Relaxed structures from a DFT study of an N vacancy near the interface of Si2N2O on Si(001)

They can include metastable forms and reference structures, such as a clean host or a free molecule. Learned potentials proposed many of the starting structures, and made any amorphous part.

A periodic cell (H8N49O25Si161, charge -3), relaxed in r2SCAN:
243
Lattice="11.5491 0 0 0 11.5491 0 -0.0578 0.2343 28.0609" pbc="T T T"
O 7.351 7.616 0.029
N 11.271 0.243 0.144
N 8.131 0.111 0.182
N 3.468 3.333 0.34
Si 9.488 3.862 0.675
Si 5.906 7.665 0.837
Si 6.471 11.499 0.789
Si 1.325 0.339 0.879
Si 5.069 3.692 0.921
Si 1.339 7.767 0.906
Si 10.461 7.82 0.975
Si 9.686 0.113 1.067
Si 2.039 4.019 1.125
Si 9.637 5.847 2.022
Si 1.869 9.813 2.032
Si 5.605 5.72 2.14
Si 5.92 9.635 2.142
Si 5.751 1.827 2.151
Si 9.53 2.087 2.287
Si 1.911 5.982 2.35
Si 9.754 9.664 2.28
Si 1.643 2.089 2.405
Si 7.655 5.807 3.404
Si 3.863 9.752 3.389
Si 3.763 1.934 3.508
Si 7.604 1.993 3.592
Si 11.464 5.785 3.578
Si 7.773 9.615 3.579
Si 0.088 9.741 3.635
Si 3.835 5.937 3.654
Si 11.357 2.06 3.763
Si 3.81 0.047 4.895
Si 3.819 3.904 4.872
Si 7.664 3.948 4.888
Si 7.68 7.689 4.906
Si 11.53 7.759 4.929
Si 3.853 7.89 4.916
Si 7.685 11.583 4.916
Si 11.506 0.082 5.02
Si 11.478 3.97 5.055
Si 5.738 3.946 6.247
Si 1.916 0.077 6.31
Si 5.745 0.066 6.26
Si 9.569 0.052 6.336
Si 1.923 3.92 6.285
Si 9.536 3.943 6.334
Si 1.92 7.779 6.282
Si 5.764 7.798 6.294
Si 9.597 7.751 6.298
Si 5.757 2.015 7.606
Si 1.932 5.839 7.633
Si 5.732 5.847 7.636
Si 1.919 2.009 7.654
Si 9.582 2.003 7.664
Si 9.582 5.846 7.688
Si 1.898 9.699 7.654
Si 5.756 9.72 7.654
Si 9.572 9.677 7.673
Si 3.849 2.031 8.997
Si 7.656 2.011 9.014
Si 11.528 2.011 9.003
Si 0 5.812 8.994
Si 3.822 5.822 9.024
Si 7.646 5.835 9.027
Si 3.83 9.716 9.02
Si 7.657 9.721 9.045
Si 11.525 9.696 9.017
Si 0.001 7.735 10.334
Si 3.829 7.761 10.339
Si -0.012 0.098 10.368
Si 3.84 0.127 10.365
Si 7.663 0.117 10.404
Si -0.005 3.909 10.409
Si 3.819 3.908 10.427
Si 7.664 3.907 10.419
Si 7.647 7.768 10.359
Si 9.612 7.735 11.646
Si 9.615 0.111 11.724
Si 1.92 0.174 11.722
Si 5.726 7.726 11.708
Si 1.918 7.767 11.698
Si 5.735 0.133 11.764
Si 1.897 3.905 11.816
Si 5.738 3.883 11.793
Si 9.612 3.896 11.767
Si 5.702 9.68 12.982
Si 9.627 9.664 12.953
Si 1.912 9.753 12.956
Si 5.758 5.818 13.116
Si 1.933 5.876 13.116
Si 9.582 5.862 13.065
Si 9.662 1.985 13.179
Si 1.896 2.004 13.265
Si 5.727 2.01 13.252
Si 7.668 9.546 14.213
Si 3.784 9.705 14.342
Si 0.006 9.832 14.285
Si 11.506 5.993 14.395
Si 7.739 1.941 14.536
Si 3.864 5.811 14.515
Si 7.685 5.777 14.483
Si -0.026 2.042 14.703
Si 3.8 1.994 14.717
Si 7.66 11.372 15.598
Si 3.792 7.814 15.725
Si 7.608 7.752 15.74
Si -0.01 8 15.668
Si 7.837 3.887 15.914
Si 0.022 4.187 15.851
Si 3.808 11.451 15.913
Si 11.447 11.497 15.952
Si 3.831 4.015 16.083
Si 9.572 8.223 16.909
Si 5.851 10.695 16.904
Si 1.867 7.878 17.082
Si 5.662 8.185 17.069
Si 5.912 3.664 17.231
Si 9.367 11.117 17.164
Si 9.758 4.423 17.32
Si 1.83 4.664 17.304
Si 1.841 11.108 17.258
O 9.27 1.014 17.987
N 1.708 6.316 18.031
N 1.913 9.452 17.996
N 9.108 9.589 18.059
N 6.093 2.194 18.28
H 10.091 3.36 18.294
O 5.328 7.262 18.435
O 1.549 3.519 18.469
Si 9.788 6.581 18.464
N 1.956 0.662 18.607
N 6.325 4.689 18.633
Si 6.166 0.494 18.736
N 8.265 7.14 19.079
Si 1.77 2.22 19.396
Si 5.516 5.973 19.424
Si 8.855 1.459 19.48
Si 6.658 3.264 19.52
Si 8.315 8.834 19.483
N 4.873 11.205 19.624
Si 3.333 0.339 19.722
Si 1.131 6.56 19.68
N 11.038 7.041 19.651
Si 1.661 9.456 19.7
N 7.507 0.477 19.876
H 7.929 6.66 19.909
O 6.832 9.371 19.948
N 3.406 2.05 19.961
N 8.252 3.009 19.986
N 4.118 5.133 19.993
O 0.085 9.646 20.055
O 10.163 1.177 20.394
N 2.117 7.912 20.352
N 2.527 10.63 20.619
Si 4.136 3.413 20.668
N 1.355 5.317 20.779
O 6.274 6.461 20.835
Si 10.858 8.383 20.75
Si 5.534 10.002 20.767
N 0.847 2.513 20.887
O 5.726 3.131 20.862
N 9.234 8.737 20.939
Si 3.013 5.472 21.24
N 4.738 8.578 21.441
Si 10.892 2.085 21.531
Si 7.53 0.33 21.601
Si 8.468 3.224 21.714
O 10.079 3.506 21.74
Si 1.352 3.909 21.778
Si 3.086 8.121 21.823
N 3.069 3.878 21.875
N 6.057 11.126 22.001
Si 5.914 7.429 22.122
H 7.719 4.386 22.172
O -0.034 8.19 22.225
Si 2.453 10.757 22.297
N 8.731 10.927 22.265
N 8.127 1.717 22.504
N 3.061 6.571 22.521
Si 8.698 9.253 22.486
O 3.645 11.714 22.724
N 7.182 8.422 22.755
O 1.113 11.375 22.886
N 2.613 9.242 23.011
N 10.864 1.449 23.117
Si 5.164 0.306 23.235
Si 9.323 0.581 23.397
N 5.195 2.018 23.4
N 0.816 4.272 23.435
H 6.083 2.495 23.497
N 5.379 6.353 23.473
H 6.931 8.597 23.727
Si 11.024 8.118 23.792
Si 0.841 1.081 23.877
N 2.229 2.113 23.941
O 7.924 6.01 23.892
N 9.673 9.16 23.928
Si 3.77 5.961 24
N 10.51 6.503 23.95
Si 3.896 2.585 24.318
N 3.511 4.296 24.444
Si 11.299 5.1 24.423
Si 1.902 3.661 24.646
Si 6.505 5.894 24.632
Si 2.168 9.352 24.661
Si 9.197 5.94 24.846
N 5.439 11.321 24.827
N 0.849 8.221 24.862
N 9.857 4.335 25.006
H 1.764 10.689 24.987
H 5.34 10.352 25.098
O 6.512 4.378 25.213
Si 8.997 10.392 25.215
O 0.528 0.761 25.443
N 3.18 6.771 25.409
O 3.439 9.285 25.744
O 6.399 7.025 25.802
N 0.621 5.538 25.894
Si 1.477 6.981 25.883
O 7.922 9.219 25.866
N 4.112 2.023 25.978
Si 5.402 0.913 26.118
N 9.641 1.627 26.23
N 6.838 1.866 26.184
O 8.897 6.732 26.234
O 10.323 10.53 26.213
N 1.634 3.243 26.306
Si 9.693 3.33 26.386
Si 10.907 0.479 26.507
Si 8.142 0.731 26.49
Si 7.666 7.777 26.515
Si 6.851 3.536 26.597
Si 3.53 7.932 26.653
Si 2.92 2.423 27.137
Si 0.749 4.38 27.235
N 8.345 3.851 27.333
N 1.974 7.662 27.395
O 5.424 11.616 27.52
N 10.762 3.83 27.637
O 5.757 4.164 27.57
H 9.994 8.263 27.632
O 4.696 8.025 27.73
O 2.36 1.015 27.78

A periodic cell (H8N49O25Si161, charge -1), relaxed in r2SCAN:
243
Lattice="11.5491 0 0 0 11.5491 0 -0.0578 0.2343 28.0609" pbc="T T T"
N 11.309 0.207 0.171
O 7.327 7.377 0.171
N 3.502 3.272 0.343
N 8.167 11.456 0.295
Si 9.508 3.8 0.674
Si 6.561 11.412 0.734
Si 1.358 0.3 0.882
Si 5.114 3.565 0.919
Si 5.849 7.582 0.902
Si 1.363 7.732 0.928
Si 10.479 7.769 1.014
Si 9.669 0.039 1.06
Si 2.08 3.965 1.13
Si 9.638 5.792 2.037
Si 5.579 5.62 2.149
Si 5.908 9.592 2.127
Si 1.889 9.775 2.057
Si 5.77 1.718 2.165
Si 9.542 2.021 2.278
Si 9.802 9.623 2.309
Si 1.673 2.043 2.417
Si 1.93 5.926 2.359
Si 7.649 5.759 3.412
Si 3.879 9.699 3.408
Si 3.789 1.879 3.522
Si 7.619 1.955 3.592
Si 11.477 5.728 3.589
Si 7.779 9.573 3.555
Si 3.836 5.862 3.68
Si 0.117 9.685 3.665
Si 11.369 2.023 3.759
Si 3.822 3.841 4.892
Si 7.669 3.902 4.891
Si 0.004 7.705 4.939
Si 7.687 7.658 4.891
Si 3.861 7.832 4.919
Si 3.815 11.549 4.903
Si 7.698 11.541 4.901
Si 11.517 0.044 5.02
Si 11.489 3.921 5.065
Si 1.929 3.875 6.297
Si 5.746 3.911 6.251
Si 9.54 3.912 6.333
Si 1.935 7.728 6.294
Si 9.603 7.712 6.29
Si 5.776 7.764 6.289
Si 1.922 11.591 6.314
Si 5.76 11.582 6.252
Si 9.575 11.567 6.329
Si 5.763 1.984 7.608
Si 1.945 5.794 7.644
Si 5.738 5.815 7.64
Si 1.923 1.971 7.664
Si 9.579 1.971 7.661
Si 9.587 5.813 7.69
Si 9.578 9.647 7.674
Si 1.901 9.663 7.658
Si 5.766 9.695 7.653
Si 3.853 2.007 8.999
Si 7.658 1.993 9.014
Si 11.525 1.985 8.997
Si 0.007 5.782 8.989
Si 3.834 5.798 9.027
Si 7.652 5.817 9.029
Si 3.837 9.696 9.016
Si 7.66 9.705 9.046
Si 11.528 9.67 9.014
Si 0.003 7.709 10.318
Si 3.833 7.742 10.331
Si 3.841 0.111 10.367
Si 7.662 0.105 10.405
Si -0.006 3.885 10.4
Si 3.826 3.89 10.425
Si 7.665 3.89 10.416
Si 7.647 7.754 10.354
Si -0.019 11.627 10.358
Si 9.616 7.727 11.63
Si 9.616 0.103 11.725
Si 1.911 0.161 11.718
Si 5.727 7.721 11.705
Si 1.919 7.76 11.68
Si 5.732 0.122 11.776
Si 1.895 3.899 11.813
Si 5.741 3.879 11.8
Si 9.616 3.893 11.767
Si 1.904 9.739 12.946
Si 9.63 9.653 12.941
Si 5.697 9.669 12.985
Si 5.758 5.82 13.119
Si 1.922 5.883 13.102
Si 9.581 5.867 13.056
Si 9.663 1.984 13.177
Si 1.886 2.001 13.256
Si 5.726 2.012 13.259
Si 7.673 9.532 14.194
Si 3.768 9.708 14.331
Si 0.003 9.837 14.276
Si 11.5 6.021 14.381
Si 7.743 1.948 14.527
Si 3.849 5.832 14.492
Si 7.691 5.784 14.475
Si 3.784 2.002 14.7
Si -0.029 2.064 14.696
Si 7.668 11.367 15.562
Si 3.767 7.825 15.725
Si 7.607 7.755 15.743
Si -0.026 8.021 15.678
Si 0 4.235 15.846
Si 7.84 3.899 15.91
Si 3.794 11.457 15.896
Si 11.452 11.51 15.932
Si 3.787 4.042 16.055
Si 9.556 8.237 16.936
Si 5.85 10.71 16.859
Si 1.845 7.906 17.1
Si 5.651 8.207 17.051
Si 9.373 11.13 17.132
Si 5.872 3.717 17.17
Si 9.756 4.457 17.348
Si 1.797 4.704 17.321
Si 1.835 11.131 17.263
O 9.285 1.044 17.915
N 1.901 9.481 18.006
N 1.662 6.355 18.05
N 9.108 9.627 18.057
N 6.043 2.23 18.202
H 10.188 3.374 18.257
O 5.317 7.326 18.435
O 1.532 3.543 18.463
Si 9.774 6.632 18.528
N 1.948 0.693 18.602
N 6.28 4.748 18.567
Si 6.148 0.53 18.668
N 8.279 7.224 19.167
Si 8.856 1.509 19.394
Si 1.772 2.251 19.395
Si 6.632 3.306 19.417
Si 5.497 6.022 19.41
Si 8.309 8.93 19.511
N 4.856 11.229 19.542
Si 3.331 0.377 19.705
Si 1.103 6.613 19.717
N 11.011 7.125 19.71
Si 1.671 9.501 19.718
N 7.508 0.525 19.803
N 8.265 3.1 19.765
N 3.412 2.084 19.947
O 6.804 9.423 19.931
N 4.109 5.172 19.973
H 7.913 6.755 19.991
O 0.103 9.72 20.089
O 10.147 1.235 20.341
N 2.107 7.952 20.365
Si 4.145 3.451 20.647
N 2.554 10.675 20.635
Si 5.495 10.053 20.724
O 5.748 3.173 20.791
N 1.35 5.35 20.784
O 6.245 6.519 20.829
Si 10.826 8.497 20.789
N 0.865 2.535 20.889
N 9.222 8.981 20.983
Si 3.014 5.506 21.231
Si 7.469 0.454 21.528
Si 10.882 2.152 21.47
Si 8.486 3.436 21.452
N 4.726 8.638 21.454
O 10.101 3.607 21.586
Si 1.367 3.935 21.784
Si 3.078 8.154 21.832
N 3.084 3.912 21.861
H 7.797 4.657 21.853
N 6.002 11.224 21.908
Si 5.909 7.488 22.13
N 8.041 1.966 22.232
O 11.446 8.264 22.271
Si 2.405 10.79 22.317
N 3.08 6.598 22.516
N 8.604 11.145 22.471
Si 8.647 9.437 22.554
N 7.177 8.498 22.78
O 1.048 11.452 22.829
O 3.607 11.669 22.865
N 2.536 9.255 23.001
N 10.793 1.575 23.093
Si 5.157 0.314 23.219
Si 9.114 1.061 23.309
N 5.161 2.026 23.341
H 6.028 2.546 23.364
N 0.832 4.318 23.43
N 5.393 6.391 23.484
Si 11.004 8.135 23.838
H 6.937 8.583 23.768
Si 0.784 1.129 23.862
N 2.195 2.144 23.929
O 7.932 6.019 23.902
Si 3.78 5.976 23.998
N 10.493 6.525 24.007
N 9.638 9.217 24.004
Si 3.884 2.576 24.305
N 3.526 4.304 24.441
Si 11.313 5.117 24.434
Si 6.509 5.883 24.636
Si 1.91 3.69 24.656
Si 2.154 9.362 24.666
N 5.566 11.291 24.779
Si 9.189 5.891 24.871
N 0.834 8.228 24.894
N 9.885 4.306 24.999
H 5.322 10.341 25.038
H 1.744 10.703 24.953
O 6.541 4.369 25.21
O 0.502 0.706 25.407
N 3.183 6.788 25.402
Si 9.03 10.096 25.441
Si 8.351 0.88 25.455
O 3.432 9.3 25.744
O 6.399 6.976 25.846
N 6.942 1.811 25.944
N 4.15 1.971 25.942
N 0.656 5.515 25.9
Si 1.487 6.977 25.897
Si 5.487 0.886 26.076
N 9.735 1.605 26.219
O 7.972 9.09 26.17
N 1.673 3.219 26.31
O 8.888 6.601 26.303
O 10.382 10.456 26.282
Si 9.762 3.299 26.394
Si 6.927 3.445 26.533
Si 10.94 0.435 26.553
Si 7.654 7.596 26.674
Si 3.537 7.942 26.656
Si 2.961 2.368 27.121
Si 0.792 4.35 27.247
N 8.388 3.792 27.314
N 1.987 7.655 27.408
O 5.469 11.646 27.493
O 5.801 3.902 27.554
N 10.805 3.803 27.653
O 4.712 8.012 27.729
H 10.012 8.177 27.665
O 2.383 0.969 27.77

A periodic cell (H8N49O25Si161, charge +3), relaxed in r2SCAN:
243
Lattice="11.5491 0 0 0 11.5491 0 -0.0578 0.2343 28.0609" pbc="T T T"
N 11.17 0.271 0.011
O 7.315 7.266 0.209
N 3.428 3.324 0.315
Si 9.47 3.631 0.524
Si 6.449 11.433 0.712
Si 1.246 0.334 0.791
Si 5.046 3.617 0.867
Si 5.823 7.544 0.884
Si 1.312 7.712 0.914
Si 10.429 7.69 0.963
Si 9.636 11.552 0.955
Si 1.973 3.98 1.088
Si 9.603 5.677 1.945
Si 1.805 9.791 1.991
Si 5.725 1.758 2.132
Si 5.905 9.572 2.112
Si 9.466 1.953 2.24
Si 5.526 5.611 2.169
Si 9.72 9.57 2.218
Si 1.593 2.041 2.371
Si 1.868 5.915 2.354
Si 3.821 9.719 3.343
Si 7.627 5.709 3.366
Si 3.718 1.853 3.478
Si 7.562 1.931 3.581
Si 11.408 5.696 3.552
Si 7.749 9.561 3.55
Si 0.039 9.697 3.597
Si 11.304 1.992 3.728
Si 3.773 5.844 3.673
Si 3.771 3.816 4.878
Si 7.627 3.885 4.889
Si 7.666 7.618 4.861
Si 11.486 7.698 4.885
Si 3.814 7.837 4.879
Si 3.777 11.535 4.884
Si 7.66 11.521 4.906
Si 11.429 3.899 5.044
Si 11.467 11.573 5.003
Si 5.699 3.893 6.239
Si 1.879 7.738 6.247
Si 5.74 7.758 6.247
Si 5.715 11.575 6.244
Si 1.875 3.855 6.28
Si 9.497 3.899 6.333
Si 9.567 7.71 6.274
Si 1.879 11.584 6.294
Si 9.539 11.566 6.331
Si 5.729 1.971 7.612
Si 1.904 5.799 7.614
Si 5.704 5.814 7.619
Si 1.867 9.653 7.644
Si 5.739 9.676 7.639
Si 1.888 1.956 7.662
Si 9.553 1.964 7.671
Si 9.56 5.813 7.683
Si 9.551 9.639 7.671
Si 3.82 2.007 8.999
Si 7.627 1.995 9.015
Si 11.499 1.99 9.005
Si 3.798 5.806 9.007
Si 7.619 5.82 9.016
Si 11.528 5.79 8.986
Si 3.807 9.696 9.002
Si 7.632 9.708 9.038
Si 11.501 9.677 9.014
Si -0.01 7.719 10.325
Si 3.813 7.746 10.33
Si 7.633 7.758 10.348
Si 3.822 0.102 10.365
Si 7.644 0.103 10.403
Si -0.02 3.894 10.402
Si 3.803 3.897 10.415
Si 7.644 3.898 10.41
Si 11.518 11.629 10.365
Si 9.596 7.742 11.642
Si 9.599 0.118 11.73
Si 1.901 0.175 11.729
Si 5.714 7.731 11.709
Si 1.906 7.775 11.699
Si 5.717 0.135 11.778
Si 1.884 3.915 11.819
Si 5.721 3.893 11.797
Si 9.597 3.907 11.764
Si 5.705 9.683 12.993
Si 9.62 9.675 12.953
Si 1.906 9.758 12.967
Si 5.755 5.83 13.121
Si 1.925 5.889 13.121
Si 9.567 5.875 13.061
Si 9.653 2.003 13.178
Si 1.893 2.019 13.267
Si 5.721 2.022 13.259
Si 7.675 9.57 14.237
Si -0.005 9.869 14.298
Si 11.489 6.036 14.392
Si 3.78 9.73 14.357
Si 7.738 1.971 14.545
Si 3.86 5.841 14.524
Si 7.681 5.801 14.493
Si 3.793 2.027 14.729
Si 11.517 2.092 14.701
Si 7.67 11.408 15.613
Si 3.787 7.843 15.74
Si 11.504 8.039 15.679
Si 7.606 7.775 15.764
Si 7.85 3.919 15.93
Si 0.001 4.251 15.86
Si 3.841 11.48 15.925
Si 11.451 11.555 15.948
Si 3.837 4.049 16.107
Si 9.554 8.262 16.967
Si 5.885 10.748 16.972
Si 1.843 7.925 17.094
Si 5.663 8.229 17.092
Si 9.384 11.171 17.2
Si 5.939 3.698 17.278
Si 1.812 4.732 17.334
Si 1.852 11.157 17.268
Si 9.76 4.487 17.375
N 1.894 9.5 17.986
O 9.276 1.039 18.056
N 1.658 6.385 18.05
N 9.114 9.653 18.088
N 6.164 2.233 18.334
H 10.136 3.395 18.299
O 1.54 3.568 18.467
O 5.362 7.323 18.46
N 1.996 0.716 18.6
Si 9.777 6.663 18.569
N 6.374 4.75 18.651
Si 6.232 0.545 18.839
N 8.305 7.27 19.239
Si 1.817 2.274 19.382
Si 5.551 6.034 19.446
Si 8.898 1.501 19.551
Si 6.71 3.333 19.552
Si 8.322 8.975 19.555
Si 3.366 0.4 19.736
Si 1.109 6.648 19.724
N 11.015 7.161 19.744
Si 1.672 9.515 19.698
N 4.913 11.282 19.687
N 3.454 2.117 19.935
N 7.577 0.538 20.044
N 8.318 3.08 19.985
N 4.148 5.184 19.97
O 6.817 9.448 19.963
H 7.942 6.799 20.063
O 0.109 9.75 20.082
N 2.123 7.977 20.363
O 10.181 1.202 20.498
N 2.549 10.678 20.603
Si 4.181 3.474 20.66
N 1.378 5.372 20.768
Si 10.831 8.55 20.808
Si 5.556 10.077 20.817
N 0.913 2.551 20.888
O 5.776 3.205 20.893
O 6.272 6.528 20.88
N 9.236 9.102 21.034
Si 3.045 5.531 21.215
Si 10.963 2.179 21.522
N 4.754 8.661 21.5
Si 8.566 3.452 21.657
O 10.187 3.625 21.696
Si 7.558 0.49 21.788
Si 1.402 3.969 21.756
Si 3.099 8.174 21.828
N 3.111 3.939 21.864
H 7.856 4.662 22.032
N 6.115 11.181 22.062
Si 5.921 7.498 22.169
O 11.452 8.307 22.289
Si 2.424 10.784 22.276
N 3.088 6.618 22.508
N 8.172 2 22.575
Si 8.664 9.433 22.631
O 3.634 11.729 22.682
N 7.189 8.513 22.819
N 8.68 11.186 22.823
O 1.08 11.441 22.836
N 2.563 9.274 23.009
N 10.933 1.633 23.173
Si 5.124 0.278 23.258
N 5.229 1.982 23.426
N 0.878 4.331 23.419
Si 9.355 1.102 23.517
H 6.115 2.468 23.466
N 5.384 6.41 23.522
Si 11.003 8.09 23.836
H 6.901 8.635 23.791
Si 0.914 1.127 23.861
N 2.284 2.136 23.92
O 7.881 5.994 23.916
N 10.469 6.484 23.948
Si 3.767 5.995 23.991
N 9.615 9.113 24.06
Si 3.949 2.61 24.315
N 3.568 4.315 24.433
Si 11.306 5.092 24.386
Si 1.957 3.689 24.603
Si 6.465 5.776 24.639
Si 2.131 9.332 24.659
Si 9.173 5.847 24.821
N 5.285 11.188 24.831
N 9.855 4.242 24.855
N 0.817 8.199 24.891
H 1.724 10.67 24.973
O 6.501 4.209 25.112
H 4.901 10.28 25.07
O 0.543 0.715 25.403
N 3.128 6.745 25.413
Si 8.946 9.935 25.458
N 9.54 1.402 25.64
O 3.391 9.253 25.759
N 0.52 5.53 25.919
Si 1.436 6.944 25.907
N 6.783 1.652 26.015
N 4.11 2.018 25.976
O 6.365 6.738 25.953
Si 5.284 0.796 26.083
Si 9.671 3.183 26.165
N 1.65 3.255 26.244
O 7.926 8.907 26.192
O 10.325 10.386 26.238
Si 8.062 0.532 26.291
O 8.887 6.447 26.312
Si 10.893 0.356 26.379
Si 6.807 3.33 26.476
Si 7.63 7.407 26.71
Si 3.498 7.892 26.662
Si 2.895 2.42 27.099
N 8.339 3.543 27.179
Si 0.683 4.302 27.174
N 1.951 7.614 27.417
N 10.736 3.551 27.466
O 5.797 3.962 27.535
O 5.333 11.554 27.514
H 9.986 8.112 27.61
O 2.3 1.014 27.723
O 4.696 7.981 27.713
N 8.068 0.243 28.041

A periodic cell (H8N49O25Si161, charge +3), relaxed in r2SCAN:
243
Lattice="11.5491 0 0 0 11.5491 0 -0.0578 0.2343 28.0609" pbc="T T T"
N 11.266 0.23 0.17
N 8.144 0.269 0.275
N 3.506 3.348 0.328
Si 9.577 3.821 0.789
Si 5.931 7.705 0.797
Si 6.426 11.531 0.827
Si 1.342 0.334 0.886
Si 5.075 3.774 0.945
Si 1.366 7.766 0.886
Si 10.475 7.794 0.967
Si 9.745 0.086 1.15
Si 2.075 4.033 1.119
Si 1.881 9.808 2.038
Si 9.627 5.853 2.073
Si 5.766 1.883 2.159
Si 5.619 5.786 2.178
Si 5.934 9.64 2.159
Si 9.754 9.614 2.3
Si 1.673 2.099 2.409
Si 9.601 2.05 2.39
Si 1.938 5.992 2.354
Si 3.87 9.767 3.401
Si 3.786 1.953 3.52
Si 7.656 5.813 3.453
Si 7.62 2.002 3.616
Si 11.493 5.785 3.596
Si 7.777 9.612 3.601
Si 0.104 9.744 3.638
Si 3.845 5.971 3.678
Si 11.436 2.072 3.831
Si 3.832 0.062 4.903
Si 3.84 3.926 4.886
Si 7.679 3.95 4.922
Si 7.693 7.695 4.935
Si -0.006 7.765 4.938
Si 3.856 7.912 4.94
Si 7.703 11.585 4.931
Si 11.533 0.071 5.047
Si 11.505 3.996 5.1
Si 1.945 0.073 6.324
Si 5.762 0.065 6.27
Si 9.587 0.053 6.349
Si 1.956 3.926 6.309
Si 5.751 3.945 6.266
Si 1.928 7.786 6.298
Si 5.772 7.801 6.307
Si 9.613 7.752 6.312
Si 9.553 3.945 6.356
Si 5.769 2.013 7.623
Si 1.935 2.005 7.667
Si 9.592 2.001 7.68
Si 1.95 5.848 7.656
Si 5.741 5.849 7.656
Si 9.597 5.851 7.711
Si 1.911 9.699 7.678
Si 5.773 9.722 7.672
Si 9.588 9.68 7.695
Si -0.007 2.004 9.003
Si 3.864 2.022 9.007
Si 7.668 2.007 9.023
Si 0.015 5.799 9.002
Si 3.842 5.818 9.041
Si 7.658 5.831 9.04
Si -0.011 9.692 9.03
Si 3.847 9.71 9.03
Si 7.67 9.719 9.059
Si 0.012 7.727 10.331
Si 3.84 7.76 10.35
Si -0.007 0.094 10.364
Si 3.848 0.117 10.368
Si 7.671 0.113 10.41
Si 0.002 3.897 10.405
Si 3.825 3.899 10.427
Si 7.669 3.902 10.421
Si 7.657 7.767 10.365
Si 9.625 7.714 11.645
Si 9.628 0.1 11.729
Si 1.927 0.164 11.717
Si 5.742 7.714 11.721
Si 1.926 7.751 11.697
Si 5.743 0.123 11.776
Si 1.901 3.89 11.816
Si 5.744 3.871 11.797
Si 9.623 3.882 11.765
Si 9.633 9.647 12.942
Si 1.913 9.741 12.937
Si 5.706 9.672 12.989
Si 5.759 5.803 13.116
Si 9.58 5.844 13.06
Si 1.93 5.859 13.11
Si 9.662 1.974 13.174
Si 1.898 1.989 13.254
Si 5.726 1.997 13.251
Si 7.689 9.519 14.215
Si 3.772 9.688 14.332
Si 0.019 9.821 14.277
Si 11.506 5.972 14.391
Si 7.741 1.925 14.525
Si 7.688 5.746 14.473
Si 3.856 5.785 14.506
Si -0.02 2.03 14.687
Si 3.794 1.978 14.705
Si -0.019 7.983 15.649
Si 7.648 11.358 15.581
Si 7.593 7.718 15.727
Si 3.781 7.789 15.697
Si 0.006 4.167 15.844
Si 7.823 3.863 15.906
Si 3.803 11.434 15.894
Si 11.435 11.491 15.925
Si 3.823 3.985 16.078
Si 9.564 8.207 16.883
Si 5.842 10.669 16.892
Si 1.867 7.85 17.081
Si 5.643 8.147 17.058
Si 5.903 3.632 17.243
Si 9.365 11.106 17.172
Si 9.743 4.39 17.319
Si 1.815 4.626 17.322
Si 1.825 11.087 17.257
O 9.27 0.987 18.005
N 1.707 6.287 18.008
N 1.915 9.431 17.966
N 9.094 9.565 18.019
N 6.094 2.165 18.273
H 10.071 3.335 18.301
Si 9.769 6.553 18.436
O 5.305 7.224 18.408
O 1.511 3.483 18.474
N 1.931 0.635 18.596
N 6.314 4.657 18.628
Si 6.158 0.469 18.73
N 8.246 7.119 19.034
Si 1.728 2.184 19.411
Si 5.489 5.938 19.409
Si 8.286 8.807 19.444
Si 8.841 1.424 19.503
Si 6.644 3.234 19.531
N 11.028 7.024 19.595
N 4.854 11.177 19.584
Si 3.319 0.32 19.704
Si 1.119 6.534 19.665
Si 1.665 9.441 19.684
N 7.491 0.439 19.879
H 7.889 6.63 19.852
O 6.806 9.348 19.896
N 3.371 2.022 19.961
N 8.233 2.971 20.019
N 4.094 5.101 19.987
O 0.08 9.642 19.987
N 2.107 7.888 20.319
O 10.121 1.114 20.447
N 2.529 10.616 20.616
Si 4.107 3.382 20.666
Si 10.86 8.377 20.675
Si 5.501 9.967 20.727
N 1.322 5.289 20.765
O 6.274 6.43 20.801
N 0.797 2.468 20.911
O 5.698 3.094 20.859
N 9.235 8.73 20.886
Si 2.983 5.439 21.232
N 4.712 8.544 21.398
Si 7.48 0.283 21.598
Si 10.851 2.024 21.579
Si 8.43 3.183 21.749
O 10.04 3.441 21.814
Si 1.315 3.88 21.768
Si 3.065 8.09 21.8
N 3.032 3.846 21.87
N 6.004 11.087 21.979
Si 5.888 7.409 22.064
O 0.009 8.162 22.13
H 7.669 4.332 22.222
Si 2.441 10.743 22.295
N 8.669 10.879 22.309
Si 8.681 9.198 22.421
N 8.067 1.662 22.542
N 3.024 6.543 22.51
N 7.15 8.428 22.688
O 3.62 11.663 22.831
O 1.084 11.36 22.865
N 2.599 9.217 22.982
Si 5.164 0.283 23.24
N 10.786 1.367 23.186
Si 9.23 0.55 23.404
N 5.169 1.996 23.388
H 6.037 2.515 23.395
N 0.781 4.228 23.438
N 5.353 6.356 23.425
H 6.75 8.839 23.532
Si 11.13 8.063 23.692
O 7.936 6.082 23.822
N 9.749 9.075 23.834
Si 0.81 1.028 23.9
N 10.544 6.491 23.883
N 2.186 2.076 23.963
Si 3.756 5.934 23.977
Si 3.861 2.551 24.292
N 3.491 4.266 24.435
Si 11.3 5.101 24.41
Si 1.881 3.633 24.641
Si 6.517 6.051 24.572
Si 2.208 9.347 24.635
Si 9.201 6.031 24.78
N 0.878 8.215 24.826
N 5.566 11.343 24.833
N 9.812 4.409 25.02
Si 9.215 10.212 25.027
H 1.802 10.685 24.97
H 5.496 10.374 25.117
O 6.553 4.568 25.256
N 3.194 6.746 25.405
O 0.484 0.717 25.473
O 6.404 7.249 25.677
O 3.478 9.272 25.715
O 7.964 9.419 25.808
N 0.618 5.55 25.879
Si 1.494 6.981 25.86
N 4.098 1.998 25.964
Si 5.412 0.916 26.121
O 8.878 6.864 26.147
O 10.243 10.537 26.248
N 9.666 1.695 26.276
N 6.746 2.014 26.288
N 1.619 3.242 26.322
Si 9.782 3.421 26.371
Si 7.669 7.943 26.432
Si 10.87 0.466 26.539
Si 6.747 3.703 26.595
Si 3.547 7.923 26.628
Si 8.179 1.68 27.125
Si 2.925 2.421 27.129
Si 0.79 4.429 27.231
N 8.331 3.545 27.425
N 1.978 7.674 27.374
O 5.456 11.622 27.526
N 10.76 3.962 27.649
O 5.818 4.428 27.65
H 10.001 8.227 27.628
O 4.687 8.002 27.738
O 2.37 1.022 27.798
O 7.297 7.983 28.009
